Relaxed structures from a DFT study of the aqueous oxidation of the Ge-H bond of GeH2(GeH3)-H (a cluster model of germanium) by peracetic acid; 3 further explicit waters, one-step oxidation

They can include metastable forms and fragments. Learned potentials proposed many of the starting structures.

The reactants' complex (2 C, 2 Ge, 16 H and 6 O atoms, singlet), relaxed in B3LYP-D4 in a continuum of water:
26
pbc="F F F"
Ge 0.623 0.404 2.926
Ge 0.223 -1.581 1.577
H 1.54 -2.357 1.366
O 0.212 1.947 -1.494
O -0.674 1.896 -0.372
C -1.745 1.102 -0.579
C -2.66 1.127 0.606
O -1.92 0.459 -1.595
O -0.04 -0.802 -3.271
O 2.107 -1.642 -1.802
O 2.375 0.786 -0.633
H 1.218 -0.001 4.292
H -0.681 1.184 3.179
H 1.628 1.353 2.239
H -0.773 -2.515 2.297
H -0.352 -1.234 0.195
H 2.348 0.698 0.333
H -2.395 1.92 1.315
H -2.584 0.149 1.108
H -3.692 1.253 0.25
H -0.589 -1.502 -3.656
H -0.65 -0.289 -2.697
H 1.299 -1.419 -2.329
H 1.809 -2.288 -1.143
H 1.046 1.494 -1.123
H 2.327 -0.141 -0.989

The products' complex (2 C, 2 Ge, 16 H and 6 O atoms, singlet), relaxed in B3LYP-D4 in a continuum of water:
26
pbc="F F F"
Ge 2.391 1.06 -1.647
Ge 2.112 -1.281 -1.027
H -0.167 -0.947 -0.414
O 0.598 -1.408 0.01
O -1.017 1.969 -0.045
C -1.496 1.275 -1.057
C -2.13 2.119 -2.125
O -1.417 0.048 -1.131
O 0.192 0.632 1.808
O -0.459 -3.015 1.933
O -1.534 -0.901 3.33
H 2.42 1.933 -0.378
H 3.714 1.244 -2.415
H 1.224 1.511 -2.544
H 1.907 -2.227 -2.23
H 3.202 -1.83 -0.091
H 0.526 -0.126 1.273
H -2.818 2.85 -1.676
H -2.657 1.49 -2.852
H -1.334 2.683 -2.637
H -0.446 0.204 2.43
H -0.573 1.391 0.677
H -0.006 -2.502 1.217
H 0.253 -3.48 2.399
H -1.317 -0.969 4.272
H -1.17 -1.725 2.92
